Relaxed crystal structures

YReSi (P-62m), relaxed in r2SCAN:
{"group": "P-62m", "cell": {"a": 7.113, "c": 3.711}, "sites": [["Y", "3g", 0.5997, 0, 0.5], ["Re", "3f", 0.2455, 0, 0], ["Si", "2c", "1/3", "2/3", 0], ["Si", "1b", 0, 0, 0.5]]}
